Relaxed crystal structures

CoNi2Zn2P2S2 (R-3m), relaxed in r2SCAN+rVV10:
{"group": "R-3m", "cell": {"a": 3.84, "c": 31.811}, "sites": [["Co", "3a", 0, 0, 0], ["Ni", "6c", 0, 0, 0.2902], ["Zn", "6c", 0, 0, 0.1008], ["P", "6c", 0, 0, 0.3612], ["S", "6c", 0, 0, 0.2148]]}

CoNi2Zn2P2S2 (Pmm2), relaxed in r2SCAN+rVV10:
{"group": "Pmm2", "cell": {"a": 3.68, "b": 3.758, "c": 10.513}, "sites": [["Ni", "1b", 0, 0.5, 0.0095], ["Ni", "1c", 0.5, 0, 0], ["P", "1a", 0, 0, 0.1185], ["Zn", "1b", 0, 0.5, 0.2604], ["S", "1d", 0.5, 0.5, 0.3896], ["Zn", "1c", 0.5, 0, 0.5205], ["S", "1a", 0, 0, 0.6511], ["Co", "1b", 0, 0.5, 0.7677], ["P", "1d", 0.5, 0.5, 0.8853]]}

CoNi2Zn2P2S2 (Amm2), relaxed in r2SCAN+rVV10:
{"group": "Amm2", "cell": {"a": 3.586, "b": 3.687, "c": 41.388}, "sites": [["S", "2a", 0, 0, 0], ["Ni", "2b", 0.5, 0, 0.0359], ["Ni", "2a", 0, 0.5, 0.0315], ["P", "2b", 0.5, 0.5, 0.0648], ["Ni", "2b", 0.5, 0, 0.0965], ["Co", "2a", 0, 0.5, 0.0954], ["P", "2a", 0, 0, 0.1279], ["Co", "2b", 0.5, 0, 0.1602], ["Ni", "2a", 0, 0.5, 0.1568], ["P", "2b", 0.5, 0.5, 0.1908], ["P", "2a", 0, 0.5, 0.2259], ["Zn", "2a", 0, 0, 0.2591], ["S", "2b", 0.5, 0, 0.2944], ["Zn", "2b", 0.5, 0.5, 0.3274], ["S", "2a", 0, 0.5, 0.3626], ["Zn", "2a", 0, 0, 0.3955], ["S", "2b", 0.5, 0, 0.4306], ["Zn", "2b", 0.5, 0.5, 0.4633]]}

CoNi2Zn2P2S2 (Amm2), relaxed in r2SCAN+rVV10:
{"group": "Amm2", "cell": {"a": 3.802, "b": 3.662, "c": 159.827}, "sites": [["S", "2a", 0, 0, 0], ["Co", "2b", 0.5, 0, 0.0075], ["P", "2b", 0.5, 0.5, 0.0153], ["Ni", "2b", 0.5, 0, 0.0235], ["Ni", "2a", 0, 0.5, 0.0231], ["P", "2a", 0, 0, 0.0312], ["Ni", "2b", 0.5, 0, 0.0392], ["Ni", "2a", 0, 0.5, 0.0392], ["P", "2b", 0.5, 0.5, 0.0472], ["Ni", "2a", 0, 0.5, 0.0548], ["Co", "2b", 0.5, 0, 0.0556], ["P", "2a", 0, 0, 0.0623], ["P", "2b", 0.5, 0, 0.0707], ["Co", "2a", 0, 0, 0.0773], ["Ni", "2b", 0.5, 0.5, 0.0782], ["P", "2a", 0, 0.5, 0.0857], ["Ni", "2a", 0, 0, 0.0935], ["Ni", "2b", 0.5, 0.5, 0.0939], ["P", "2b", 0.5, 0, 0.1018], ["Ni", "2a", 0, 0, 0.1093], ["Co", "2b", 0.5, 0.5, 0.1101], ["P", "2a", 0, 0.5, 0.1168], ["P", "2b", 0.5, 0.5, 0.1252], ["Co", "2a", 0, 0.5, 0.1318], ["Ni", "2b", 0.5, 0, 0.1327], ["P", "2a", 0, 0, 0.1402], ["Ni", "2b", 0.5, 0, 0.1484], ["Ni", "2a", 0, 0.5, 0.1481], ["P", "2b", 0.5, 0.5, 0.1563], ["Ni", "2a", 0, 0.5, 0.1638], ["Co", "2b", 0.5, 0, 0.1646], ["P", "2a", 0, 0, 0.1713], ["P", "2b", 0.5, 0, 0.1797], ["Co", "2a", 0, 0, 0.1864], ["Ni", "2b", 0.5, 0.5, 0.1871], ["P", "2a", 0, 0.5, 0.1947], ["Ni", "2a", 0, 0, 0.2026], ["Ni", "2b", 0.5, 0.5, 0.203], ["P", "2b", 0.5, 0, 0.2111], ["Co", "2a", 0, 0, 0.2179], ["P", "2a", 0, 0.5, 0.2252], ["Zn", "2b", 0.5, 0.5, 0.234], ["S", "2b", 0.5, 0, 0.243], ["Zn", "2a", 0, 0, 0.2513], ["S", "2a", 0, 0.5, 0.2601], ["Zn", "2b", 0.5, 0.5, 0.2684], ["S", "2b", 0.5, 0, 0.2772], ["Zn", "2a", 0, 0, 0.2856], ["S", "2a", 0, 0.5, 0.2944], ["Zn", "2b", 0.5, 0.5, 0.3027], ["S", "2b", 0.5, 0, 0.3115], ["Zn", "2a", 0, 0, 0.3198], ["S", "2a", 0, 0.5, 0.3286], ["Zn", "2b", 0.5, 0.5, 0.337], ["S", "2b", 0.5, 0, 0.3458], ["Zn", "2a", 0, 0, 0.3541], ["S", "2a", 0, 0.5, 0.3629], ["Zn", "2b", 0.5, 0.5, 0.3712], ["S", "2b", 0.5, 0, 0.38], ["Zn", "2a", 0, 0, 0.3884], ["S", "2a", 0, 0.5, 0.3972], ["Zn", "2b", 0.5, 0.5, 0.4055], ["S", "2b", 0.5, 0, 0.4143], ["Zn", "2a", 0, 0, 0.4226], ["S", "2a", 0, 0.5, 0.4314], ["Zn", "2b", 0.5, 0.5, 0.4398], ["S", "2b", 0.5, 0, 0.4486], ["Zn", "2a", 0, 0, 0.4569], ["S", "2a", 0, 0.5, 0.4657], ["Zn", "2b", 0.5, 0.5, 0.474], ["S", "2b", 0.5, 0, 0.4828], ["Zn", "2a", 0, 0, 0.4911]]}

CoNi2Zn2P2S2 (P1), relaxed in r2SCAN+rVV10:
{"group": "P1", "cell": {"a": 5.14, "b": 5.395, "c": 39.16, "alpha": 91.43, "beta": 89.91, "gamma": 89.82}, "sites": [["S", "1a", 0.26, 0.04, 0], ["S", "1a", 0.795, 0.5337, 1.0019], ["P", "1a", 0.3013, 0.4685, 0.046], ["P", "1a", 0.77, 0.8067, 0.045], ["Co", "1a", 0.9817, 0.1809, 0.0436], ["Co", "1a", 0.4678, 0.0837, 0.0502], ["P", "1a", 0.1691, 0.9763, 0.0858], ["P", "1a", 0.6741, 0.3162, 0.0851], ["Co", "1a", 0.9836, 0.5923, 0.0856], ["Co", "1a", 0.4864, 0.6971, 0.0889], ["P", "1a", 0.2892, 0.4765, 0.1275], ["P", "1a", 0.7943, 0.8256, 0.1273], ["Co", "1a", 0.9818, 0.1968, 0.128], ["Co", "1a", 0.4831, 0.1084, 0.1277], ["Co", "1a", 0.9906, 0.6047, 0.1635], ["Co", "1a", 0.4907, 0.7136, 0.1628], ["P", "1a", 0.182, 0.9798, 0.1699], ["P", "1a", 0.6792, 0.3402, 0.1697], ["Ni", "1a", 0.9849, 0.2203, 0.2087], ["Ni", "1a", 0.4855, 0.1147, 0.2091], ["Ni", "1a", 0.1493, 0.769, 0.2186], ["Ni", "1a", 0.6441, 0.5732, 0.2181], ["P", "1a", 0.2808, 0.4224, 0.2414], ["P", "1a", 0.7819, 0.9226, 0.2413], ["Ni", "1a", 0.0368, 0.173, 0.2741], ["Ni", "1a", 0.536, 0.1815, 0.2741], ["Ni", "1a", 0.0185, 0.6716, 0.276], ["Ni", "1a", 0.5195, 0.6826, 0.2763], ["P", "1a", 0.2742, 0.9342, 0.308], ["P", "1a", 0.7758, 0.4313, 0.308], ["Ni", "1a", 0.0252, 0.1874, 0.3402], ["Ni", "1a", 0.5251, 0.1898, 0.3394], ["Ni", "1a", 0.0239, 0.6876, 0.3399], ["Ni", "1a", 0.5239, 0.6899, 0.3405], ["P", "1a", 0.2738, 0.4436, 0.3732], ["P", "1a", 0.7744, 0.9456, 0.3732], ["Ni", "1a", 0.0237, 0.2005, 0.4064], ["Ni", "1a", 0.5232, 0.1997, 0.4052], ["Ni", "1a", 0.0235, 0.7003, 0.4049], ["Ni", "1a", 0.5239, 0.7, 0.4059], ["P", "1a", 0.2729, 0.9545, 0.4368], ["P", "1a", 0.7737, 0.4566, 0.4368], ["Zn", "1a", 0.0224, 0.2124, 0.4755], ["Zn", "1a", 0.5225, 0.7123, 0.4755], ["S", "1a", 0.2721, 0.4685, 0.5101], ["S", "1a", 0.7722, 0.9685, 0.5101], ["Zn", "1a", 0.5217, 0.2249, 0.5453], ["Zn", "1a", 0.0218, 0.7249, 0.5453], ["S", "1a", 0.2713, 0.9812, 0.5802], ["S", "1a", 0.7713, 0.4812, 0.5802], ["Zn", "1a", 0.0208, 0.2375, 0.6154], ["Zn", "1a", 0.521, 0.7377, 0.6154], ["S", "1a", 0.2705, 0.4939, 0.6504], ["S", "1a", 0.7704, 0.994, 0.6504], ["Zn", "1a", 0.5199, 0.2505, 0.6856], ["Zn", "1a", 0.0202, 0.7501, 0.6856], ["S", "1a", 0.2696, 0.0066, 0.7206], ["S", "1a", 0.7697, 0.5067, 0.7206], ["Zn", "1a", 0.0184, 0.2622, 0.7558], ["Zn", "1a", 0.5199, 0.7639, 0.7558], ["S", "1a", 0.269, 0.5191, 0.7905], ["S", "1a", 0.7685, 0.0197, 0.791], ["Zn", "1a", 0.517, 0.2776, 0.8261], ["Zn", "1a", 0.0196, 0.7739, 0.8259], ["S", "1a", 0.2674, 0.0316, 0.8608], ["S", "1a", 0.7684, 0.5326, 0.861], ["Zn", "1a", 0.0111, 0.2812, 0.8961], ["Zn", "1a", 0.5245, 0.7963, 0.8961], ["S", "1a", 0.2699, 0.5425, 0.929], ["S", "1a", 0.7632, 0.0492, 0.9331], ["Zn", "1a", 0.49, 0.3097, 0.9678], ["Zn", "1a", 0.02, 0.7828, 0.9649]]}

CoNi2Zn2P2S2 (R3m), relaxed in r2SCAN+rVV10:
{"group": "R3m", "cell": {"a": 3.664, "c": 36.713}, "sites": [["S", "3a", 0, 0, 0], ["Ni", "3a", 0, 0, 0.0605], ["P", "3a", 0, 0, 0.7459], ["Ni", "3a", 0, 0, 0.4322], ["Co", "3a", 0, 0, 0.8062], ["P", "3a", 0, 0, 0.4921], ["Zn", "3a", 0, 0, 0.557], ["S", "3a", 0, 0, 0.2468], ["Zn", "3a", 0, 0, 0.3102]]}

CoNi2Zn2P2S2 (P3m1), relaxed in r2SCAN+rVV10:
{"group": "P3m1", "cell": {"a": 3.703, "c": 23.717}, "sites": [["S", "1a", 0, 0, 0], ["P", "1c", "2/3", "1/3", 0.1069], ["Co", "1a", 0, 0, 0.0924], ["Ni", "1c", "2/3", "1/3", 0.1966], ["P", "1a", 0, 0, 0.2159], ["Ni", "1b", "1/3", "2/3", 0.2524], ["Ni", "1a", 0, 0, 0.3119], ["P", "1b", "1/3", "2/3", 0.3458], ["Ni", "1c", "2/3", "1/3", 0.3716], ["Co", "1b", "1/3", "2/3", 0.437], ["P", "1c", "2/3", "1/3", 0.4649], ["Zn", "1c", "2/3", "1/3", 0.5646], ["S", "1a", 0, 0, 0.6006], ["Zn", "1a", 0, 0, 0.6976], ["S", "1b", "1/3", "2/3", 0.7334], ["Zn", "1b", "1/3", "2/3", 0.8305], ["S", "1c", "2/3", "1/3", 0.8663], ["Zn", "1c", "2/3", "1/3", 0.9633]]}

CoNi2P2 (R-3m), relaxed in r2SCAN+rVV10:
{"group": "R-3m", "cell": {"a": 3.638, "c": 31.534}, "sites": [["Co", "6c", 0, 0, 0.2122], ["Ni", "6c", 0, 0, 0.0715], ["Ni", "6c", 0, 0, 0.357], ["P", "6c", 0, 0, 0.1416], ["P", "6c", 0, 0, 0.2852]]}

CoNi2Zn2P2S2 (R-3m), relaxed in r2SCAN+rVV10:
{"group": "R-3m", "cell": {"a": 3.698, "c": 139.787}, "sites": [["Co", "6c", 0, 0, 0.0158], ["Co", "6c", 0, 0, 0.2964], ["Ni", "6c", 0, 0, 0.0475], ["Ni", "6c", 0, 0, 0.3281], ["Ni", "6c", 0, 0, 0.36], ["Ni", "6c", 0, 0, 0.3906], ["Zn", "6c", 0, 0, 0.079], ["Zn", "6c", 0, 0, 0.1469], ["Zn", "6c", 0, 0, 0.2092], ["Zn", "6c", 0, 0, 0.435], ["P", "6c", 0, 0, 0.0317], ["P", "6c", 0, 0, 0.1638], ["P", "6c", 0, 0, 0.2806], ["P", "6c", 0, 0, 0.3441], ["S", "6c", 0, 0, 0.0957], ["S", "6c", 0, 0, 0.1925], ["S", "6c", 0, 0, 0.4064], ["S", "6c", 0, 0, 0.4516]]}
